Relaxed structures: Pm-3m PrHg(100) on Fm-3m PbS(100)

5 cells of PrHg(100) on 4 of PbS(100), with [02-1] along [011]; the film is strained by −1.7% and −1.7% in the plane and +2.9% along its normal. The learned potential PET-MAD placed the film on the substrate, for up to three pairs of terminations. DFT then relaxed up to 6 Å on each side of the interface, with the rest of the substrate held and the rest of the film rigid, and the same atoms of each slab alone.

The interface (20 Hg, 32 Pb, 20 Pr and 32 S atoms), relaxed in r2SCAN+rVV10:
104
Lattice="8.4066 0 0 0 8.4066 0 0 0 51.2" pbc="T T F"
S 0.006 0.008 6.712
S 4.209 0.008 6.712
Pb 2.106 2.104 6.666
Pb 6.309 2.104 6.666
S 0.006 4.211 6.712
S 4.209 4.211 6.712
Pb 2.106 6.307 6.666
Pb 6.309 6.307 6.666
S 2.107 2.099 9.443
S 6.31 2.099 9.443
S 2.107 6.302 9.443
S 6.31 6.302 9.443
Pb 0.003 4.201 9.487
Pb 4.206 4.201 9.487
Pb 0.003 8.404 9.487
Pb 4.206 8.404 9.487
S 0 0 12.596
S 4.203 0 12.596
Pb 2.102 2.102 12.596
Pb 6.305 2.102 12.596
S 0 4.203 12.596
S 4.203 4.203 12.596
Pb 2.102 6.305 12.596
Pb 6.305 6.305 12.596
Pb 0 0 15.568
Pb 4.203 0 15.568
S 2.102 2.102 15.568
S 6.305 2.102 15.568
Pb 0 4.203 15.568
Pb 4.203 4.203 15.568
S 2.102 6.305 15.568
S 6.305 6.305 15.568
S 0 0 18.54
S 4.203 0 18.54
Pb 2.102 2.102 18.54
Pb 6.305 2.102 18.54
S 0 4.203 18.54
S 4.203 4.203 18.54
Pb 2.102 6.305 18.54
Pb 6.305 6.305 18.54
Pb 0 0 21.513
Pb 4.203 0 21.513
S 2.102 2.102 21.513
S 6.305 2.102 21.513
Pb 0 4.203 21.513
Pb 4.203 4.203 21.513
S 2.102 6.305 21.513
S 6.305 6.305 21.513
S 8.283 4.189 24.29
Pb 2.09 2.105 24.361
Pb 6.306 2.118 24.378
S 4.123 4.207 24.358
Pb 2.082 6.325 24.363
Pb 6.284 6.299 24.372
S 4.088 8.4 24.396
S 8.32 8.397 24.351
S 1.405 4.144 27.49
Pb 7.612 5.966 27.541
Pb 7.949 2.015 27.558
Pb 3.6 2.341 27.558
Pb 3.165 6.356 27.557
S 1.475 0.033 28.127
S 5.685 4.098 28.161
S 5.626 8.379 29.188
Pr 1.342 4.128 30.238
Pr 5.003 5.805 30.346
Pr 8.207 7.758 30.334
Pr 3.078 0.551 30.439
Pr 6.215 2.49 30.474
Hg 3.765 3.388 32.331
Hg 2.189 6.53 32.333
Hg 0.562 1.712 32.371
Hg 7.354 5.001 32.356
Hg 5.598 8.324 32.63
Pr 3.028 0.776 34.277
Pr 6.382 2.509 34.284
Pr 4.733 5.794 34.281
Pr 8.149 7.532 34.276
Pr 1.355 4.14 34.357
Hg 0.523 1.628 36.21
Hg 3.886 3.309 36.21
Hg 7.248 4.99 36.21
Hg 2.204 6.672 36.21
Hg 5.567 8.353 36.21
Pr 3.045 0.787 38.179
Pr 6.408 2.469 38.179
Pr 1.364 4.15 38.179
Pr 4.726 5.831 38.179
Pr 8.089 7.513 38.179
Hg 0.529 1.631 40.233
Hg 3.892 3.312 40.233
Hg 7.254 4.993 40.233
Hg 2.21 6.675 40.233
Hg 5.573 8.356 40.233
Pr 3.049 0.779 42.257
Pr 6.411 2.46 42.257
Pr 1.367 4.142 42.257
Pr 4.73 5.823 42.257
Pr 8.092 7.504 42.257
Hg 0.526 1.62 44.126
Hg 3.888 3.301 44.126
Hg 7.251 4.983 44.126
Hg 2.207 6.664 44.126
Hg 5.57 8.345 44.126

The strained slab of Pm-3m PrHg(100) alone (20 Hg and 20 Pr atoms), relaxed in r2SCAN+rVV10:
40
Lattice="8.4066 0 0 0 8.4066 0 0 0 28" pbc="T T F"
Pr 2.965 0.804 7.435
Pr 6.332 2.472 7.437
Pr 1.287 4.165 7.45
Pr 4.652 5.835 7.432
Pr 8.011 7.514 7.455
Hg 0.446 1.639 9.157
Hg 3.814 3.319 9.163
Hg 7.162 4.991 9.167
Hg 2.142 6.689 9.157
Hg 5.479 8.36 9.153
Pr 8.012 7.521 11.149
Pr 2.964 0.799 11.154
Pr 6.33 2.471 11.153
Pr 1.286 4.162 11.15
Pr 4.65 5.842 11.155
Hg 0.445 1.637 13.058
Hg 3.808 3.319 13.058
Hg 7.17 5 13.058
Hg 2.126 6.681 13.058
Hg 5.489 8.363 13.058
Pr 2.967 0.797 15.027
Pr 6.33 2.478 15.027
Pr 1.286 4.159 15.027
Pr 4.648 5.841 15.027
Pr 8.011 7.522 15.027
Hg 0.451 1.64 17.081
Hg 3.813 3.322 17.081
Hg 7.176 5.003 17.081
Hg 2.132 6.684 17.081
Hg 5.495 8.366 17.081
Pr 2.97 0.788 19.105
Pr 6.333 2.47 19.105
Pr 1.289 4.151 19.105
Pr 4.652 5.832 19.105
Pr 8.014 7.514 19.105
Hg 0.448 1.63 20.974
Hg 3.81 3.311 20.974
Hg 7.173 4.992 20.974
Hg 2.129 6.674 20.974
Hg 5.492 8.355 20.974

The interface (20 Hg, 32 Pb, 20 Pr and 32 S atoms), relaxed in r2SCAN+rVV10:
104
Lattice="8.4066 0 0 0 8.4066 0 0 0 51.2" pbc="T T F"
Pb 2.106 2.104 6.805
Pb 6.309 2.104 6.805
Pb 2.106 6.307 6.805
Pb 6.309 6.307 6.805
S 0.006 0.008 6.851
S 4.209 0.008 6.851
S 0.006 4.211 6.851
S 4.209 4.211 6.851
S 2.107 2.099 9.582
S 6.31 2.099 9.582
Pb 0.003 4.201 9.626
Pb 4.206 4.201 9.626
S 2.107 6.302 9.582
S 6.31 6.302 9.582
Pb 0.003 8.404 9.626
Pb 4.206 8.404 9.626
S 0 0 12.735
S 4.203 0 12.735
Pb 2.102 2.102 12.735
Pb 6.305 2.102 12.735
S 0 4.203 12.735
S 4.203 4.203 12.735
Pb 2.102 6.305 12.735
Pb 6.305 6.305 12.735
Pb 0 0 15.707
Pb 4.203 0 15.707
S 2.102 2.102 15.707
S 6.305 2.102 15.707
Pb 0 4.203 15.707
Pb 4.203 4.203 15.707
S 2.102 6.305 15.707
S 6.305 6.305 15.707
S 0 0 18.68
S 4.203 0 18.68
Pb 2.102 2.102 18.68
Pb 6.305 2.102 18.68
S 0 4.203 18.68
S 4.203 4.203 18.68
Pb 2.102 6.305 18.68
Pb 6.305 6.305 18.68
Pb 0 0 21.652
Pb 4.203 0 21.652
S 2.102 2.102 21.652
S 6.305 2.102 21.652
Pb 0 4.203 21.652
Pb 4.203 4.203 21.652
S 2.102 6.305 21.652
S 6.305 6.305 21.652
S 0.008 -0.001 24.702
Pb 2.111 2.111 24.697
Pb 6.296 2.106 24.692
S 4.217 4.207 24.73
S 8.397 4.207 24.695
Pb 2.114 6.293 24.664
Pb 6.289 6.304 24.653
S 4.191 8.403 24.703
S 2.11 6.249 27.549
S 6.278 6.365 27.539
Pb 8.333 0.025 27.553
S 2.098 2.148 27.551
S 6.31 2.067 27.558
Pb 0.091 4.212 27.567
Pb 4.172 8.391 27.599
Pb 4.241 4.168 27.672
Hg 2.291 5.285 30.27
Hg 5.639 6.713 30.262
Hg 3.942 1.794 30.35
Hg 7.173 3.483 30.363
Hg 0.646 0.015 30.553
Pr 6.446 0.884 32.227
Pr 1.392 2.693 32.17
Pr 4.696 4.313 32.292
Pr 8.141 5.91 32.309
Pr 3.22 7.682 32.31
Hg 0.588 0.135 34.173
Hg 3.916 1.796 34.23
Hg 7.298 3.4 34.227
Hg 2.238 5.142 34.293
Hg 5.666 6.826 34.312
Pr 6.464 0.937 36.214
Pr 1.42 2.619 36.214
Pr 4.783 4.3 36.214
Pr 8.146 5.981 36.214
Pr 3.102 7.662 36.214
Hg 0.58 0.097 38.183
Hg 3.942 1.778 38.183
Hg 7.305 3.459 38.183
Hg 2.261 5.141 38.183
Hg 5.623 6.822 38.183
Pr 6.465 0.936 40.193
Pr 1.421 2.617 40.193
Pr 4.784 4.298 40.193
Pr 8.147 5.98 40.193
Pr 3.103 7.661 40.193
Hg 0.583 0.092 42.325
Hg 3.946 1.774 42.325
Hg 7.308 3.455 42.325
Hg 2.264 5.136 42.325
Hg 5.627 6.818 42.325
Pr 6.466 0.928 44.203
Pr 1.422 2.609 44.203
Pr 4.784 4.29 44.203
Pr 8.147 5.972 44.203
Pr 3.103 7.653 44.203

The strained slab of Pm-3m PrHg(100) alone (20 Hg and 20 Pr atoms), relaxed in r2SCAN+rVV10:
40
Lattice="8.4066 0 0 0 8.4066 0 0 0 28" pbc="T T F"
Hg 0.557 0.107 7.19
Hg 3.943 1.786 7.189
Hg 7.303 3.448 7.196
Hg 2.253 5.122 7.184
Hg 5.632 6.827 7.186
Pr 6.45 0.937 9.049
Pr 1.419 2.612 9.045
Pr 4.781 4.307 9.038
Pr 8.147 5.979 9.035
Pr 3.093 7.657 9.022
Hg 0.578 0.093 11.008
Hg 3.934 1.777 11.009
Hg 7.303 3.464 11.01
Hg 2.257 5.144 11.007
Hg 5.62 6.822 11.007
Pr 6.46 0.939 12.99
Pr 1.416 2.62 12.99
Pr 4.779 4.301 12.99
Pr 8.142 5.983 12.99
Pr 3.098 7.664 12.99
Hg 0.576 0.098 14.959
Hg 3.938 1.78 14.959
Hg 7.301 3.461 14.959
Hg 2.257 5.142 14.959
Hg 5.62 6.824 14.959
Pr 6.461 0.937 16.969
Pr 1.417 2.619 16.969
Pr 4.78 4.3 16.969
Pr 8.143 5.981 16.969
Pr 3.099 7.663 16.969
Hg 0.579 0.094 19.102
Hg 3.942 1.775 19.102
Hg 7.304 3.457 19.102
Hg 2.26 5.138 19.102
Hg 5.623 6.819 19.102
Pr 6.462 0.929 20.98
Pr 1.418 2.611 20.98
Pr 4.78 4.292 20.98
Pr 8.143 5.973 20.98
Pr 3.099 7.655 20.98
